Relaxed structures from a DFT study of an adatom of W on free-standing monolayer h-BN

They can include metastable forms and reference structures, such as a clean host or a free molecule. Learned potentials proposed many of the starting structures, and made any amorphous part.

A slab (B81N81W, charge -2, net moment 2 μB), relaxed in r2SCAN+rVV10:
163
Lattice="22.4948 0 0 -11.2474 19.4811 0 0 0 16" pbc="T T F"
B 12.497 4.327 6.85
N -2.499 5.773 6.842
N 0 5.776 6.83
N 2.5 5.776 6.831
N 4.999 5.773 6.843
N 7.498 5.771 6.846
N 9.998 5.771 6.84
N 12.497 5.771 6.836
N 14.997 5.771 6.839
N 17.497 5.771 6.845
B -3.746 6.491 6.829
B -1.248 6.491 6.819
B 1.25 6.492 6.811
B 3.748 6.491 6.819
B 6.247 6.491 6.83
B 8.746 6.491 6.832
B 11.247 6.492 6.83
B 13.748 6.492 6.83
B 16.249 6.491 6.831
N -3.749 7.936 6.801
N -1.249 7.938 6.787
N 1.25 7.938 6.779
N 3.75 7.938 6.787
N 6.249 7.936 6.802
N 8.748 7.935 6.812
N 11.248 7.936 6.817
N 13.747 7.936 6.817
N 16.247 7.935 6.812
B -4.997 8.657 6.801
B -2.498 8.657 6.787
B 0.001 8.657 6.774
B 2.499 8.657 6.775
B 4.998 8.657 6.787
B 7.498 8.657 6.802
B 9.997 8.658 6.812
B 12.497 8.658 6.815
B 14.998 8.658 6.811
N -4.998 10.1 6.794
N -2.499 10.101 6.776
N 0 10.101 6.763
N 2.5 10.101 6.763
N 4.999 10.101 6.776
N 7.498 10.1 6.794
N 9.998 10.1 6.809
N 12.497 10.1 6.814
N 14.997 10.1 6.809
B -6.248 10.823 6.806
B -3.748 10.822 6.787
B -1.249 10.822 6.769
B 1.25 10.821 6.762
B 3.749 10.822 6.77
B 6.248 10.822 6.787
B 8.748 10.823 6.806
B 11.248 10.824 6.818
B 13.747 10.824 6.818
N -6.247 12.264 6.817
N -3.747 12.264 6.794
N -1.248 12.264 6.774
N 1.25 12.265 6.766
N 3.749 12.264 6.774
N 6.247 12.264 6.794
N 8.747 12.264 6.818
N 11.247 12.265 6.833
N 13.748 12.265 6.833
B -7.497 12.99 6.842
B -4.998 12.988 6.817
B -2.498 12.986 6.792
B 0.001 12.986 6.776
B 2.499 12.986 6.776
B 4.998 12.986 6.792
B 7.498 12.988 6.817
B 9.997 12.99 6.842
B 12.497 12.992 6.849
N -4.995 14.427 6.841
N -2.497 14.428 6.81
N 0.001 14.428 6.791
N 2.499 14.428 6.791
N 4.997 14.428 6.81
N 7.495 14.427 6.841
B -3.747 15.151 6.842
B -1.249 15.15 6.811
B 1.25 15.15 6.8
B 3.749 15.15 6.811
B 6.248 15.151 6.842
N -1.247 16.592 6.833
N 1.25 16.593 6.819
N 3.747 16.592 6.833
B 0.001 17.315 6.834
B 2.499 17.315 6.834
N 7.5 1.441 6.939
N 9.999 1.441 6.878
N 12.497 1.441 6.859
N 14.996 1.441 6.878
N 17.494 1.441 6.938
B 8.744 2.161 6.9
B 11.247 2.162 6.865
B 13.748 2.162 6.865
B 16.25 2.161 6.9
N -1.251 3.613 6.929
N 1.25 3.615 6.915
N 3.751 3.613 6.93
N 6.249 3.607 6.92
N 8.748 3.606 6.883
N 11.248 3.606 6.858
N 13.747 3.606 6.858
N 16.247 3.606 6.882
N 18.746 3.607 6.919
B -2.494 4.325 6.897
B 0.002 4.326 6.89
B 2.498 4.326 6.891
B 4.994 4.325 6.898
B 7.494 4.325 6.883
B 9.996 4.326 6.86
B 14.999 4.326 6.859
B 17.501 4.325 6.882
N -7.495 14.427 6.876
N 9.995 14.427 6.876
N 12.497 14.429 6.881
B -8.745 15.156 6.91
B -6.246 15.154 6.881
B 8.746 15.154 6.881
B 11.245 15.156 6.91
N -6.24 16.589 6.928
N -3.743 16.591 6.875
N 6.243 16.591 6.875
N 8.74 16.589 6.928
B -4.996 17.315 6.927
B -2.498 17.314 6.866
B 4.998 17.314 6.866
B 7.496 17.315 6.927
N -2.495 18.757 6.887
N 0.001 18.757 6.851
N 2.499 18.757 6.851
N 4.995 18.757 6.887
B -3.75 19.478 6.931
B -1.25 19.479 6.872
B 1.25 19.479 6.853
B 3.75 19.479 6.872
B 6.25 19.478 6.931
N 5.003 1.442 7.046
N 19.992 1.442 7.046
B -1.237 2.16 7.032
B 1.25 2.164 7.043
B 3.737 2.16 7.032
B 6.24 2.158 6.971
B 18.755 2.158 6.971
N -8.741 16.589 6.965
N 11.241 16.589 6.965
B -7.489 17.325 7.013
B 9.989 17.325 7.013
B 12.497 17.308 6.991
N -9.997 18.746 7.034
N -4.99 18.755 6.965
N 7.49 18.755 6.964
N -0.003 1.463 7.111
N 2.503 1.463 7.111
N -7.474 18.746 7.13
N 9.974 18.746 7.13
B -6.252 19.472 7.054
B 8.752 19.472 7.054
B -8.748 19.473 7.364
B 11.248 19.473 7.364
W -9.997 18.985 9.238

A slab (B81N81W, charge -2, net moment 4 μB), relaxed in HSE06:
163
Lattice="22.4557 0 0 -11.2278 19.4472 0 0 0 16" pbc="T T F"
N 9.98 1.44 6.437
N 12.476 1.44 6.437
B 11.228 2.159 6.437
N 8.733 3.601 6.448
N 11.228 3.601 6.436
N 13.723 3.601 6.448
B 9.979 4.32 6.44
B 12.477 4.32 6.44
N 7.485 5.762 6.448
N 9.98 5.762 6.436
N 12.476 5.762 6.436
N 14.971 5.762 6.447
B 8.731 6.482 6.44
B 11.228 6.482 6.436
B 13.725 6.482 6.439
B 16.221 6.481 6.449
N -3.742 7.924 6.436
N -1.248 7.925 6.438
N 1.248 7.925 6.438
N 3.743 7.924 6.438
N 6.238 7.923 6.436
N 8.733 7.923 6.436
N 11.228 7.923 6.436
N 13.723 7.923 6.434
N 16.218 7.923 6.434
B -4.988 8.643 6.431
B -2.494 8.644 6.429
B 0 8.644 6.429
B 2.494 8.644 6.431
B 4.988 8.644 6.433
B 7.484 8.644 6.436
B 9.98 8.645 6.44
B 12.476 8.645 6.439
B 14.972 8.644 6.434
N -4.99 10.084 6.422
N -2.495 10.084 6.416
N 0 10.085 6.414
N 2.495 10.084 6.417
N 4.99 10.084 6.425
N 7.485 10.084 6.437
N 9.98 10.084 6.448
N 12.476 10.084 6.447
N 14.971 10.084 6.434
B -6.236 10.805 6.431
B -3.741 10.805 6.417
B -1.247 10.805 6.411
B 1.247 10.805 6.412
B 3.741 10.805 6.42
B 6.237 10.805 6.434
B 13.724 10.807 6.448
N -6.237 12.244 6.436
N -3.742 12.244 6.415
N -1.247 12.245 6.406
N 1.247 12.245 6.408
N 3.742 12.244 6.418
N 6.237 12.244 6.44
B -4.989 12.966 6.429
B -2.494 12.965 6.411
B 0 12.965 6.406
B 2.494 12.965 6.413
B 4.989 12.965 6.433
N -4.988 14.404 6.437
N -2.494 14.405 6.414
N 0 14.405 6.408
N 2.494 14.404 6.416
N 4.988 14.404 6.441
B -3.742 15.125 6.429
B -1.247 15.125 6.412
B 1.247 15.125 6.413
B 3.742 15.125 6.432
N -3.741 16.565 6.438
N -1.247 16.565 6.418
N 1.247 16.565 6.419
N 3.741 16.565 6.441
B -2.495 17.285 6.431
B 0 17.285 6.42
B 2.495 17.285 6.433
N -2.494 18.726 6.438
N 0 18.726 6.426
N 2.494 18.726 6.44
B -1.248 19.445 6.433
B 1.248 19.445 6.434
N 4.99 1.44 6.534
N 7.485 1.44 6.465
N 14.971 1.44 6.467
N 17.466 1.44 6.536
B 6.232 2.157 6.495
B 8.731 2.159 6.45
B 13.726 2.159 6.451
B 16.224 2.157 6.496
N 3.742 3.602 6.534
N 6.237 3.601 6.483
N 16.219 3.601 6.484
N 18.714 3.602 6.534
B -2.49 4.318 6.526
B 0 4.319 6.54
B 2.49 4.319 6.527
B 4.985 4.318 6.495
B 7.482 4.32 6.46
B 14.974 4.319 6.46
B 17.471 4.318 6.495
N -2.495 5.764 6.479
N 0 5.766 6.486
N 2.495 5.764 6.48
N 4.99 5.762 6.465
N 17.466 5.762 6.464
B -3.74 6.481 6.46
B -1.246 6.482 6.468
B 1.246 6.482 6.468
B 3.74 6.481 6.461
B 6.235 6.481 6.45
B 8.732 10.807 6.451
B 11.228 10.808 6.46
N 8.732 12.245 6.467
N 11.228 12.245 6.484
N 13.723 12.245 6.464
B -7.485 12.968 6.46
B 7.485 12.968 6.464
B 9.98 12.971 6.497
B 12.475 12.971 6.495
N -7.483 14.404 6.479
N 7.483 14.404 6.483
N 9.98 14.405 6.537
N 12.476 14.405 6.535
B -8.733 15.132 6.526
B -6.237 15.127 6.467
B 6.237 15.127 6.471
B 8.733 15.132 6.529
N -6.234 16.564 6.485
N 6.234 16.564 6.489
B -7.487 17.287 6.539
B -4.991 17.285 6.468
B 4.991 17.285 6.471
B 7.487 17.287 6.544
N -4.988 18.726 6.479
N 4.989 18.725 6.482
B -6.243 19.444 6.526
B -3.745 19.445 6.461
B 3.745 19.445 6.464
B 6.243 19.444 6.529
B 3.732 2.155 6.581
B 18.724 2.155 6.583
N -1.247 3.606 6.561
N 1.248 3.606 6.561
B 11.228 15.138 6.583
N -8.729 16.564 6.561
N 8.729 16.564 6.565
N -7.481 18.725 6.56
N 7.482 18.724 6.564
N 2.496 1.441 6.662
N 19.96 1.441 6.664
B -1.235 2.156 6.666
B 1.235 2.156 6.666
N 11.228 16.565 6.665
B -9.978 17.3 6.666
B 9.978 17.3 6.669
B -8.743 19.439 6.664
B 8.743 19.438 6.668
N 0 1.457 6.761
N -9.966 18.719 6.759
N 9.966 18.719 6.763
B 0 0 7.111
W 0.008 0 9.594

A slab (B81N81W, charge +1, net moment 5 μB), relaxed in HSE06:
163
Lattice="22.4557 0 0 -11.2278 19.4472 0 0 0 16" pbc="T T F"
B 7.487 0.003 6.727
B 9.979 0.003 6.713
B 12.47 0.003 6.727
N 7.484 1.443 6.724
N 9.979 1.442 6.711
N 12.473 1.443 6.724
B 6.241 2.165 6.735
B 8.733 2.164 6.713
B 11.225 2.164 6.713
B 13.716 2.165 6.736
N 6.237 3.603 6.726
N 8.732 3.603 6.708
N 11.226 3.603 6.709
N 13.72 3.603 6.728
B 4.994 4.326 6.734
B 7.486 4.324 6.712
B 9.979 4.324 6.705
B 12.471 4.324 6.714
B 14.963 4.326 6.737
N 2.495 5.763 6.742
N 4.99 5.764 6.721
N 7.484 5.764 6.708
N 9.979 5.763 6.704
N 12.473 5.764 6.711
N 14.968 5.764 6.725
N 17.463 5.764 6.745
B -3.747 6.486 6.743
B -1.249 6.486 6.749
B 1.248 6.486 6.74
B 3.744 6.486 6.724
B 6.238 6.484 6.711
B 8.732 6.483 6.705
B 11.225 6.483 6.707
B 13.719 6.484 6.715
B 16.213 6.486 6.728
N -3.745 7.923 6.724
N -1.249 7.923 6.726
N 1.246 7.923 6.721
N 3.742 7.924 6.714
N 6.237 7.924 6.71
N 8.731 7.924 6.709
N 11.226 7.924 6.711
N 13.721 7.924 6.714
N 16.216 7.924 6.719
B -4.993 8.645 6.717
B -2.497 8.645 6.718
B -0.001 8.645 6.716
B 2.495 8.645 6.713
B 4.99 8.644 6.711
B 7.484 8.642 6.713
B 9.979 8.641 6.715
B 12.473 8.642 6.716
B 14.968 8.644 6.716
N -4.992 10.085 6.712
N -2.497 10.084 6.706
N -0.001 10.084 6.704
N 2.494 10.085 6.707
N 4.989 10.084 6.715
N 7.484 10.084 6.724
N 9.979 10.083 6.73
N 12.473 10.084 6.728
N 14.968 10.084 6.72
B -6.24 10.804 6.719
B -3.745 10.805 6.708
B -1.249 10.805 6.702
B 1.246 10.805 6.704
B 3.741 10.804 6.713
B 6.236 10.801 6.726
B 8.731 10.799 6.738
B 11.226 10.799 6.739
B 13.721 10.801 6.731
N -6.24 12.246 6.727
N -3.745 12.246 6.708
N -1.249 12.246 6.699
N 1.247 12.246 6.704
N 3.742 12.246 6.721
N 6.237 12.245 6.745
N 13.721 12.245 6.749
B -7.486 12.963 6.747
B -4.991 12.965 6.721
B -2.497 12.966 6.703
B -0.002 12.966 6.701
B 2.493 12.965 6.716
B 4.988 12.963 6.742
N -4.993 14.407 6.73
N -2.497 14.407 6.707
N -0.001 14.407 6.705
N 2.495 14.407 6.725
B -3.743 15.127 6.719
B -1.249 15.127 6.706
B 1.245 15.127 6.716
B 3.739 15.126 6.75
N -3.745 16.568 6.725
N -1.249 16.568 6.71
N 1.247 16.568 6.722
B -4.988 17.289 6.744
B -2.496 17.289 6.716
B -0.003 17.289 6.715
B 2.49 17.289 6.742
N -4.991 18.729 6.746
N -2.497 18.729 6.717
N -0.002 18.729 6.717
N 2.493 18.729 6.745
B 2.511 0.008 6.839
B 4.997 0.004 6.768
B 14.961 0.005 6.768
B 17.446 0.008 6.841
N 2.496 1.443 6.824
N 4.99 1.443 6.761
N 14.967 1.443 6.762
N 17.461 1.443 6.827
B 1.261 2.174 6.838
B 3.751 2.168 6.78
B 16.206 2.168 6.782
B 18.697 2.174 6.841
N -1.249 3.601 6.828
N 1.248 3.604 6.8
N 3.743 3.604 6.76
N 16.214 3.604 6.763
N 18.709 3.604 6.803
B -2.501 4.329 6.797
B 0.002 4.329 6.796
B 2.5 4.328 6.765
B 17.457 4.328 6.768
N -2.497 5.762 6.763
N -0.001 5.762 6.762
N 8.731 12.243 6.764
N 11.226 12.243 6.766
B 7.482 12.957 6.769
B 9.979 12.954 6.783
B 12.475 12.957 6.772
N -7.489 14.407 6.767
N 4.99 14.407 6.763
N 7.484 14.404 6.803
N 9.979 14.403 6.827
N 12.473 14.404 6.806
B -8.731 15.12 6.8
B -6.237 15.126 6.754
B 6.233 15.121 6.798
B 8.728 15.108 6.841
B 11.229 15.108 6.842
N -8.736 16.568 6.83
N -6.241 16.569 6.766
N 3.742 16.569 6.763
N 6.238 16.568 6.829
B -7.48 17.288 6.799
B 4.981 17.288 6.797
N -7.485 18.73 6.803
N 4.987 18.73 6.803
N 0.001 1.445 6.904
N 19.956 1.445 6.907
B -1.249 2.176 6.88
N 8.73 16.563 6.905
N 11.227 16.563 6.906
B -9.97 17.281 6.881
B 7.472 17.281 6.881
N -9.978 18.73 6.904
N 7.48 18.73 6.907
B 0.037 0.024 6.96
B 19.92 0.024 6.963
B 9.978 17.243 6.961
N 9.979 18.728 7.154
W 9.998 18.718 9.301

A slab (B81N81W, net moment 6 μB), relaxed in HSE06:
163
Lattice="22.4557 0 0 -11.2278 19.4472 0 0 0 16" pbc="T T F"
N 9.98 1.441 0.046
N 12.475 1.441 0.047
B 8.732 2.161 0.046
B 11.227 2.161 0.043
B 13.722 2.161 0.047
N 6.237 3.602 0.049
N 8.732 3.602 0.041
N 11.227 3.602 0.038
N 13.722 3.602 0.042
B 7.485 4.322 0.043
B 9.98 4.322 0.038
B 12.475 4.322 0.038
B 14.97 4.322 0.045
N 7.485 5.763 0.041
N 9.98 5.763 0.035
N 12.475 5.763 0.035
N 14.97 5.763 0.042
B 6.237 6.483 0.046
B 8.732 6.483 0.038
B 11.227 6.483 0.035
B 13.722 6.483 0.038
B 16.217 6.483 0.047
N 6.237 7.923 0.046
N 8.732 7.923 0.038
N 11.227 7.923 0.035
N 13.722 7.923 0.039
N 16.217 7.923 0.047
B 7.485 8.644 0.043
B 9.98 8.644 0.038
B 12.475 8.644 0.038
B 14.97 8.644 0.043
N 7.485 10.084 0.046
N 9.98 10.084 0.041
N 12.475 10.084 0.042
N 14.97 10.084 0.046
B 8.732 10.804 0.046
B 11.227 10.804 0.044
B 13.722 10.804 0.046
N 11.227 12.245 0.05
B -0.001 0.001 0.083
B 2.496 0.001 0.068
B 4.99 0 0.06
B 7.485 0 0.054
B 9.98 0 0.051
B 12.475 0 0.052
B 14.97 0 0.056
B 17.464 0 0.062
B 19.959 0.001 0.069
N -0.001 1.442 0.072
N 2.495 1.441 0.066
N 4.99 1.441 0.058
N 7.485 1.441 0.051
N 14.97 1.441 0.052
N 17.465 1.441 0.06
N 19.96 1.441 0.068
B -1.249 2.162 0.069
B 1.248 2.162 0.068
B 3.743 2.162 0.061
B 6.237 2.161 0.052
B 16.217 2.161 0.054
B 18.712 2.162 0.063
N -1.248 3.602 0.065
N 1.247 3.602 0.064
N 3.742 3.602 0.058
N 16.217 3.602 0.051
N 18.712 3.602 0.06
B -2.496 4.322 0.062
B -0.001 4.322 0.064
B 2.495 4.322 0.061
B 4.99 4.322 0.053
B 17.465 4.322 0.054
N -2.496 5.763 0.06
N -0.001 5.763 0.062
N 2.495 5.763 0.059
N 4.99 5.763 0.051
N 17.465 5.763 0.052
B -3.743 6.483 0.056
B -1.248 6.483 0.061
B 1.247 6.483 0.061
B 3.742 6.483 0.055
N -3.743 7.923 0.055
N -1.248 7.923 0.06
N 1.247 7.923 0.06
N 3.742 7.923 0.054
B -4.991 8.644 0.052
B -2.496 8.644 0.058
B -0.001 8.644 0.061
B 2.495 8.644 0.058
B 4.99 8.644 0.051
N -4.991 10.084 0.053
N -2.496 10.084 0.059
N -0.001 10.084 0.061
N 2.494 10.084 0.058
N 4.99 10.084 0.053
B -6.238 10.804 0.051
B -3.743 10.804 0.057
B -1.248 10.804 0.06
B 1.247 10.804 0.06
B 3.742 10.804 0.057
B 6.237 10.804 0.051
N -6.238 12.245 0.055
N -3.743 12.245 0.058
N -1.248 12.245 0.061
N 1.247 12.245 0.061
N 3.742 12.245 0.059
N 6.237 12.245 0.055
N 8.732 12.245 0.051
N 13.722 12.245 0.051
B -7.486 12.965 0.055
B -4.991 12.965 0.058
B -2.496 12.965 0.06
B -0.001 12.965 0.061
B 2.494 12.965 0.06
B 4.99 12.965 0.058
B 7.485 12.965 0.055
B 9.98 12.965 0.053
B 12.475 12.965 0.053
N -7.486 14.405 0.059
N -4.991 14.406 0.06
N -2.496 14.406 0.061
N -0.001 14.406 0.061
N 2.494 14.406 0.061
N 4.99 14.406 0.06
N 7.485 14.406 0.059
N 9.98 14.405 0.059
N 12.475 14.405 0.058
B -8.733 15.125 0.06
B -6.238 15.126 0.06
B -3.743 15.126 0.06
B -1.248 15.126 0.06
B 1.247 15.126 0.06
B 3.742 15.126 0.061
B 6.237 15.126 0.061
B 8.732 15.125 0.061
B 11.227 15.125 0.061
N -8.733 16.566 0.064
N -6.238 16.566 0.062
N -3.743 16.566 0.06
N -1.248 16.566 0.058
N 1.247 16.566 0.059
N 3.742 16.566 0.061
N 6.237 16.566 0.063
N 8.732 16.566 0.065
N 11.227 16.566 0.067
B -9.98 17.285 0.068
B -7.485 17.287 0.063
B -4.991 17.287 0.06
B -2.496 17.287 0.058
B -0.001 17.287 0.057
B 2.494 17.287 0.058
B 4.989 17.287 0.061
B 7.484 17.287 0.065
B 9.979 17.285 0.069
N -9.98 18.727 0.073
N -7.485 18.727 0.064
N -4.991 18.727 0.058
N -2.496 18.727 0.054
N -0.001 18.727 0.053
N 2.494 18.727 0.055
N 4.989 18.727 0.06
N 7.484 18.727 0.065
N 9.979 18.727 0.073
W -11.131 19.378 3.437

A slab (B81N81W, net moment 6 μB), relaxed in HSE06:
163
Lattice="22.4557 0 0 -11.2278 19.4472 0 0 0 16" pbc="T T F"
N 7.485 5.763 6.347
N 9.98 5.763 6.347
B 6.238 6.483 6.35
B 8.733 6.483 6.344
N 6.238 7.923 6.346
N 8.733 7.923 6.341
N 11.228 7.923 6.345
B 7.485 8.644 6.343
B 9.98 8.644 6.342
B 12.475 8.644 6.349
N 7.485 10.084 6.345
N 9.98 10.084 6.343
N 12.475 10.084 6.346
B 6.238 10.804 6.35
B 8.733 10.804 6.347
B 11.228 10.804 6.346
B 13.723 10.804 6.349
N -6.238 12.245 6.35
N 13.723 12.245 6.35
B -4.99 12.965 6.349
N -4.99 14.406 6.348
N -2.495 14.406 6.348
B -3.743 15.126 6.349
N -3.743 16.567 6.35
B 0.001 0 6.413
B 2.496 0 6.389
B 4.99 0 6.367
B 7.485 0 6.355
B 9.98 0 6.358
B 12.475 0 6.374
B 14.97 0 6.397
B 17.465 0 6.419
N 0.001 1.441 6.418
N 2.496 1.441 6.392
N 4.99 1.441 6.368
N 7.485 1.441 6.355
N 9.98 1.441 6.358
N 12.475 1.441 6.375
N 14.97 1.441 6.4
N 17.465 1.441 6.423
N 19.961 1.441 6.441
B -1.244 2.163 6.432
B 1.249 2.162 6.405
B 3.743 2.161 6.379
B 6.238 2.161 6.36
B 8.733 2.161 6.354
B 11.228 2.161 6.364
B 13.722 2.161 6.386
B 16.217 2.162 6.411
B 18.71 2.163 6.434
N -1.247 3.603 6.421
N 1.248 3.602 6.402
N 3.743 3.602 6.377
N 6.238 3.602 6.357
N 8.733 3.602 6.351
N 11.228 3.602 6.361
N 13.723 3.602 6.382
N 16.218 3.602 6.407
N 18.713 3.603 6.423
B -2.495 4.323 6.419
B 0.001 4.323 6.408
B 2.496 4.322 6.386
B 4.99 4.322 6.364
B 7.485 4.322 6.351
B 9.98 4.322 6.352
B 12.475 4.322 6.368
B 14.97 4.322 6.39
B 17.465 4.323 6.411
N -2.495 5.763 6.405
N 0 5.763 6.397
N 2.495 5.763 6.379
N 4.99 5.763 6.359
N 12.475 5.763 6.361
N 14.97 5.763 6.381
N 17.465 5.763 6.398
B -3.743 6.483 6.396
B -1.247 6.483 6.396
B 1.248 6.483 6.383
B 3.743 6.483 6.365
B 11.228 6.483 6.35
B 13.723 6.483 6.366
B 16.218 6.483 6.384
N -3.743 7.923 6.382
N -1.247 7.923 6.382
N 1.248 7.923 6.373
N 3.743 7.923 6.359
N 13.723 7.923 6.358
N 16.218 7.923 6.372
B -4.99 8.644 6.372
B -2.495 8.644 6.377
B 0 8.644 6.373
B 2.495 8.644 6.363
B 4.99 8.644 6.351
B 14.97 8.644 6.361
N -4.99 10.084 6.36
N -2.495 10.084 6.365
N 0 10.084 6.363
N 2.495 10.084 6.358
N 4.99 10.084 6.35
N 14.971 10.084 6.353
B -6.238 10.804 6.354
B -3.743 10.804 6.359
B -1.247 10.804 6.36
B 1.248 10.804 6.359
B 3.743 10.804 6.355
N -3.743 12.245 6.351
N -1.247 12.245 6.354
N 1.248 12.245 6.356
N 3.743 12.245 6.357
N 6.238 12.245 6.357
N 8.733 12.245 6.355
N 11.228 12.245 6.352
B -7.485 12.965 6.351
B -2.495 12.965 6.351
B 0 12.965 6.354
B 2.495 12.965 6.359
B 4.99 12.965 6.362
B 7.485 12.965 6.362
B 9.98 12.965 6.359
B 12.476 12.965 6.355
N -7.485 14.406 6.354
N 0 14.406 6.354
N 2.495 14.406 6.363
N 4.99 14.406 6.372
N 7.485 14.405 6.376
N 9.98 14.405 6.373
N 12.476 14.406 6.364
B -8.733 15.126 6.363
B -6.238 15.126 6.353
B -1.247 15.126 6.352
B 1.248 15.126 6.361
B 3.743 15.126 6.373
B 6.238 15.125 6.381
B 8.733 15.125 6.383
B 11.228 15.125 6.375
N -8.733 16.566 6.373
N -6.238 16.567 6.357
N -1.247 16.567 6.353
N 1.248 16.567 6.366
N 3.743 16.566 6.383
N 6.238 16.566 6.396
N 8.733 16.566 6.4
N 11.228 16.566 6.389
B -9.98 17.286 6.387
B -7.485 17.287 6.368
B -4.99 17.287 6.355
B -2.495 17.287 6.352
B 0 17.287 6.361
B 2.495 17.287 6.378
B 4.99 17.286 6.396
B 7.485 17.285 6.407
B 9.981 17.285 6.403
N -9.98 18.727 6.397
N -7.485 18.727 6.374
N -4.99 18.727 6.358
N -2.495 18.727 6.354
N 0 18.727 6.364
N 2.495 18.727 6.384
N 4.99 18.727 6.406
N 7.485 18.726 6.421
N 9.981 18.726 6.418
B 8.733 19.444 6.432
W 19.958 1.382 9.659

A slab (B81N81W, net moment 6 μB), relaxed in HSE06:
163
Lattice="22.4557 0 0 -11.2278 19.4472 0 0 0 16" pbc="T T F"
B 0.004 0.002 6.32
B 2.497 0.001 6.344
B 17.466 0.001 6.338
B 19.96 0.002 6.319
N 0.002 1.442 6.324
N 17.466 1.442 6.344
N 19.962 1.442 6.322
B -1.246 2.163 6.33
B 1.25 2.162 6.344
B 18.714 2.162 6.339
N -1.246 3.603 6.348
N 9.982 14.406 6.346
B 8.734 15.125 6.339
B 11.229 15.125 6.34
N -8.731 16.567 6.349
N 6.239 16.567 6.345
N 8.734 16.566 6.321
N 11.23 16.566 6.323
B -9.978 17.287 6.331
B 7.486 17.287 6.327
B 9.982 17.285 6.32
N -9.978 18.728 6.325
N 7.486 18.728 6.32
N 9.982 18.728 6.314
B 4.992 0.001 6.384
B 7.487 0.001 6.417
B 9.982 0.001 6.429
B 12.477 0.001 6.413
B 14.971 0.001 6.377
N 2.497 1.442 6.351
N 4.992 1.442 6.388
N 7.487 1.441 6.42
N 9.982 1.441 6.43
N 12.477 1.441 6.415
N 14.972 1.442 6.38
B 3.744 2.162 6.375
B 6.239 2.162 6.409
B 8.734 2.162 6.429
B 11.229 2.162 6.426
B 13.724 2.162 6.402
B 16.219 2.162 6.367
N 1.249 3.603 6.361
N 3.744 3.602 6.388
N 6.239 3.602 6.417
N 8.734 3.602 6.433
N 11.229 3.602 6.43
N 13.724 3.602 6.409
N 16.219 3.602 6.38
N 18.714 3.603 6.355
B -2.494 4.323 6.362
B 0.001 4.323 6.365
B 2.497 4.323 6.384
B 4.992 4.323 6.409
B 7.487 4.323 6.429
B 9.982 4.323 6.435
B 12.477 4.323 6.424
B 14.972 4.323 6.401
B 17.467 4.323 6.376
N -2.494 5.763 6.386
N 0.001 5.763 6.389
N 2.496 5.763 6.403
N 4.991 5.763 6.42
N 7.487 5.763 6.434
N 9.982 5.763 6.437
N 12.477 5.763 6.429
N 14.972 5.763 6.412
N 17.467 5.763 6.395
B -3.741 6.483 6.4
B -1.246 6.483 6.399
B 1.249 6.483 6.405
B 3.744 6.483 6.418
B 6.239 6.483 6.43
B 8.734 6.483 6.436
B 11.229 6.483 6.433
B 13.724 6.483 6.423
B 16.219 6.483 6.41
N -3.741 7.924 6.42
N -1.246 7.924 6.421
N 1.249 7.924 6.425
N 3.744 7.924 6.429
N 6.239 7.924 6.432
N 8.734 7.924 6.432
N 11.229 7.924 6.429
N 13.724 7.924 6.426
N 16.219 7.924 6.422
B -4.989 8.644 6.426
B -2.494 8.644 6.428
B 0.001 8.644 6.43
B 2.496 8.644 6.431
B 4.991 8.644 6.431
B 7.487 8.644 6.428
B 9.982 8.644 6.425
B 12.477 8.644 6.424
B 14.972 8.644 6.424
N -4.989 10.085 6.434
N -2.494 10.085 6.442
N 0.001 10.085 6.444
N 2.496 10.085 6.438
N 4.991 10.085 6.428
N 7.487 10.085 6.417
N 9.982 10.085 6.411
N 12.477 10.085 6.414
N 14.972 10.085 6.423
B -6.236 10.805 6.426
B -3.741 10.805 6.44
B -1.246 10.805 6.447
B 1.249 10.805 6.443
B 3.744 10.805 6.431
B 6.239 10.805 6.415
B 8.734 10.805 6.404
B 11.229 10.805 6.403
B 13.724 10.805 6.412
N -6.236 12.245 6.421
N -3.741 12.245 6.442
N 1.249 12.245 6.444
N 3.744 12.245 6.423
N 6.239 12.245 6.399
N 8.734 12.245 6.383
N 11.229 12.245 6.382
N 13.724 12.245 6.397
B -7.484 12.966 6.402
B -4.989 12.966 6.429
B -2.494 12.966 6.447
B 0.001 12.966 6.447
B 2.496 12.966 6.43
B 4.991 12.966 6.403
B 7.486 12.965 6.379
B 9.982 12.965 6.369
B 12.477 12.965 6.378
N -7.484 14.406 6.387
N -4.989 14.406 6.421
N -2.494 14.406 6.444
N 0.001 14.406 6.444
N 2.496 14.406 6.421
N 4.991 14.406 6.387
N 7.486 14.406 6.357
N 12.477 14.406 6.357
B -8.731 15.126 6.364
B -6.236 15.126 6.399
B -3.741 15.127 6.431
B -1.246 15.127 6.443
B 1.249 15.127 6.43
B 3.744 15.126 6.398
B 6.239 15.126 6.362
N -6.236 16.567 6.39
N -3.741 16.567 6.424
N -1.246 16.567 6.437
N 1.249 16.567 6.422
N 3.744 16.567 6.386
B -7.484 17.287 6.366
B -4.989 17.287 6.406
B -2.494 17.287 6.431
B 0.001 17.287 6.429
B 2.496 17.287 6.402
B 4.991 17.287 6.361
N -7.484 18.728 6.361
N -4.989 18.728 6.402
N -2.494 18.728 6.428
N 0.001 18.728 6.426
N 2.496 18.728 6.397
N 4.991 18.728 6.355
N -1.246 12.245 6.451
W 9.799 18.578 9.686
